Relaxed structures: Pm-3m ScPd3(111) on P63/mmc Hf2S(0001)

1 cell of ScPd3(111) on 3 of Hf2S(0001), with [1-10] along [1-100]; the film is strained by +4.0% and +4.0% in the plane and −2.6% along its normal. The learned potential PET-MAD placed the film on the substrate, for up to three pairs of terminations. DFT then relaxed up to 6 Å on each side of the interface, with the rest of the substrate held and the rest of the film rigid, and the same atoms of each slab alone.

The interface (12 Hf, 18 Pd, 6 S and 6 Sc atoms), relaxed in r2SCAN+rVV10:
42
Lattice="0 5.8296 0 -5.0486 -2.9148 0 0 0 38.4" pbc="T T F"
S -3.368 -0.004 7.532
S -1.685 2.911 7.532
S -0.002 5.826 7.532
Hf -5.048 -0.974 9.067
Hf -3.365 1.94 9.067
Hf -1.682 4.855 9.067
Hf -3.366 -1.944 11.476
Hf -1.683 0.971 11.476
Hf 0 3.886 11.476
S -3.369 0.002 13.231
S -0.003 0 13.231
S -1.684 2.916 13.231
Hf -3.367 -1.942 14.983
Hf -1.684 0.971 14.993
Hf -0.001 3.887 14.983
Hf -5.032 -0.97 17.369
Hf -3.378 1.961 17.369
Hf -1.693 4.841 17.374
Pd -2.706 -0.363 19.634
Pd -0.013 0.755 19.63
Pd -2.332 2.532 19.627
Sc -0.004 3.885 20.014
Sc -3.372 -1.939 22.007
Pd -0.923 -0.481 21.982
Pd -3.329 1.046 21.98
Pd -0.806 2.364 21.983
Pd -4.21 -0.48 24.205
Sc -1.686 0.977 24.205
Pd -4.21 2.435 24.205
Pd -1.686 3.892 24.205
Pd -2.527 -0.48 26.434
Pd -0.003 0.978 26.434
Pd -2.527 2.435 26.434
Sc -0.003 3.892 26.434
Pd -0.843 -0.482 28.647
Pd -3.372 0.979 28.647
Pd -0.845 2.441 28.647
Sc -3.375 -1.936 28.695
Sc -1.686 0.983 30.726
Pd -4.194 -0.509 30.843
Pd -4.194 2.467 30.844
Pd -1.725 3.897 30.841

The strained slab of Pm-3m ScPd3(111) alone (18 Pd and 6 Sc atoms), relaxed in r2SCAN+rVV10:
24
Lattice="0 5.8296 0 -5.0486 -2.9148 0 0 0 25.6" pbc="T T F"
Pd -5.036 -1.941 7.279
Pd -2.54 -0.494 7.28
Pd -2.548 2.45 7.279
Sc -0.01 3.886 7.404
Sc -3.374 -1.938 9.438
Pd -0.847 -0.48 9.464
Pd -3.374 0.979 9.464
Pd -0.853 2.43 9.464
Pd -4.215 -0.48 11.686
Sc -1.69 0.977 11.686
Pd -4.215 2.434 11.686
Pd -1.69 3.892 11.686
Pd -2.532 -0.48 13.915
Pd -0.008 0.977 13.915
Pd -2.532 2.435 13.915
Sc -0.008 3.892 13.915
Pd -0.848 -0.482 16.128
Pd -3.377 0.979 16.128
Pd -0.849 2.441 16.128
Sc -3.38 -1.936 16.177
Sc -1.691 0.983 18.208
Pd -4.199 -0.509 18.325
Pd -4.199 2.466 18.325
Pd -1.73 3.896 18.323
